Relaxed structures from a DFT study of a free-standing (001) film of 6 cation layers cut from polar orthorhombic (Pca21) Hf0.5Zr0.5O2; polar axis c, Hf and Zr in alternate planes, with 1 × (F⁻ added on the positive face and O replaced by F on the negative face) per 26 Å² cell

They can include metastable forms, forms that only their symmetry keeps from distorting, and reference structures, such as a clean host or a free molecule. Many lattices were held, and may come from another functional. Learned potentials proposed many of the starting structures, and made any amorphous part.

A film (2 F, 6 Hf, 23 O and 6 Zr atoms), relaxed in r2SCAN+rVV10:
37
Lattice="5.0381 0 0 -0.0016 5.2489 0 0 0 29.1" pbc="T T F"
F 2.151 1.051 7.01
O 0.399 3.317 7.801
O 4.411 0.566 8.211
Zr 3.775 2.4 8.352
Hf 1.179 5.108 8.384
O 2.703 3.945 9.344
O 2.196 1.328 9.532
O 4.524 2.119 10.306
O 0.444 4.672 10.328
Hf 3.66 0.226 10.723
Zr 1.359 2.831 10.797
O 2.317 1.381 12.028
O 2.762 4.036 11.959
O 4.653 0.675 12.644
O 0.462 3.289 12.73
Zr 3.723 2.47 13.272
Hf 1.359 5.107 13.273
O 2.317 1.263 14.54
O 2.749 3.916 14.514
O 4.65 1.982 15.174
O 0.39 4.623 15.157
Hf 3.684 0.199 15.793
Zr 1.371 2.828 15.779
O 2.733 4.053 17.045
O 2.323 1.41 17.079
O 4.664 0.701 17.665
O 0.4 3.335 17.674
Hf 1.339 5.116 18.298
Zr 3.757 2.464 18.357
O 2.701 3.929 19.507
O 2.282 1.266 19.592
O 0.285 4.562 20.203
O 4.658 1.954 20.323
Hf 3.541 0.135 20.814
Zr 1.479 2.909 20.851
O 2.559 4.133 21.992
F 2.435 1.482 22.09

A film (2 F, 6 Hf, 23 O and 6 Zr atoms), relaxed in r2SCAN+rVV10:
37
Lattice="5.0381 0 0 -0.0016 5.2489 0 0 0 29" pbc="T T F"
F 2.776 3.899 6.986
O 4.724 0.701 7.686
O 0.64 3.148 8.188
Zr 3.869 2.471 8.267
Hf 1.304 4.993 8.298
O 2.372 1.264 9.244
O 2.861 3.939 9.471
O 0.506 4.735 10.215
O 4.567 2.023 10.253
Zr 1.371 2.818 10.631
Hf 3.686 0.184 10.729
O 2.276 1.36 11.878
O 2.727 4.004 11.95
O 4.61 0.637 12.625
O 0.412 3.28 12.581
Zr 3.696 2.46 13.185
Hf 1.335 5.066 13.198
O 2.29 1.239 14.442
O 2.717 3.884 14.456
O 4.627 1.963 15.096
O 0.362 4.585 15.073
Hf 3.662 0.177 15.706
Zr 1.348 2.798 15.711
O 2.307 1.381 16.997
O 2.717 4.031 16.973
O 4.651 0.678 17.579
O 0.385 3.309 17.605
Hf 1.322 5.091 18.223
Zr 3.739 2.437 18.28
O 2.686 3.904 19.433
O 2.267 1.241 19.514
O 0.27 4.538 20.13
O 4.643 1.928 20.244
Hf 3.524 0.11 20.739
Zr 1.462 2.885 20.776
O 2.542 4.109 21.917
F 2.421 1.458 22.014
